Relaxed surfaces of Ti7C8V2SnPb (P3m1)

Miller indices refer to the conventional cell with roughly a = 3.1 Å, c = 27.6 Å. A slab's termination, or an adsorbate's site, needn't be the most stable one. Unless it was free, the lattice is the bulk crystal's, which may come from another functional.

A (01-17) slab (40 C, 5 Pb, 5 Sn, 35 Ti and 10 V atoms), relaxed in r2SCAN with the first 25 atoms held:
95
Lattice="3.0698 0 0 -1.5349 33.1889 0 0 0 24.4076" pbc="T T F"
V 1.535 4.622 10.269
C 0 6.126 10.32
Ti 1.535 7.51 10.454
Ti 1.535 18.235 11.753
C 0 19.604 11.896
V 1.535 21.116 11.942
Sn 1.535 11.487 12.042
C 0 22.553 12.039
Ti 1.535 24.081 12.075
C 0 25.615 12.106
Ti 1.535 27.139 12.145
C 0 28.675 12.174
Ti 1.535 30.203 12.21
C 0 31.736 12.242
Ti 0 0.079 12.275
C 1.535 1.608 12.31
Ti 0 3.14 12.343
C 1.535 4.67 12.377
Pb 0 15.64 12.44
V 0 6.113 12.47
C 1.535 7.617 12.522
Ti 0 9.001 12.655
Ti 0 19.726 13.954
C 1.535 21.095 14.097
V 0 22.606 14.144
Pb 0 12.662 7.212
Sn 1.535 8.262 7.34
Ti 1.535 15.517 7.373
C 0 16.828 7.435
C 0 19.678 7.647
C 0 22.702 7.701
V 1.535 18.33 7.783
Ti 1.535 21.212 7.8
Ti 1.535 24.216 7.843
C 0 25.74 7.762
C 0 28.787 7.827
Ti 1.535 27.256 7.904
C 0 31.845 7.901
C 1.535 1.727 8.024
Ti 1.535 30.306 7.971
Ti 0 0.156 8.058
C 1.535 4.571 8.121
Ti 0 5.922 8.237
V 0 3.086 8.273
Sn 0 10 9.516
Ti 0 16.736 9.584
C 1.535 18.174 9.726
V 0 19.669 9.814
Pb 1.535 13.963 9.941
C 1.535 21.115 9.859
Ti 0 22.633 9.918
C 1.535 24.154 9.908
Ti 0 25.675 9.974
C 1.535 27.202 9.973
Ti 0 28.723 10.04
C 1.535 30.255 10.04
C 0 0.114 10.117
Ti 0 31.769 10.112
Ti 1.535 1.616 10.22
C 0 3.156 10.186
C 1.535 24.069 14.229
Ti 0 25.606 14.197
C 1.535 27.109 14.301
Ti 0 28.64 14.305
C 0 0.02 14.444
Ti 1.535 1.544 14.443
Sn 0 13.068 14.434
C 1.535 30.155 14.378
Ti 0 31.686 14.377
C 0 3.068 14.508
Ti 1.535 4.587 14.498
C 0 6.105 14.556
V 1.535 7.55 14.596
C 0 9.035 14.692
Ti 1.535 10.47 14.824
Pb 1.535 17.171 15.061
V 1.535 24.143 16.144
Ti 1.535 21.314 16.179
C 0 22.657 16.296
C 0 25.498 16.394
Ti 1.535 27.069 16.36
Ti 1.535 30.106 16.447
C 0 28.567 16.518
Ti 1.535 33.154 16.514
Ti 0 3.004 16.573
Ti 0 6.007 16.617
V 0 8.889 16.635
C 0 31.624 16.59
C 1.535 1.481 16.654
C 1.535 4.518 16.714
C 1.535 7.538 16.769
C 1.535 10.386 16.971
Ti 0 11.711 17.025
Sn 1.535 14.348 17.023
Pb 0 18.999 17.373
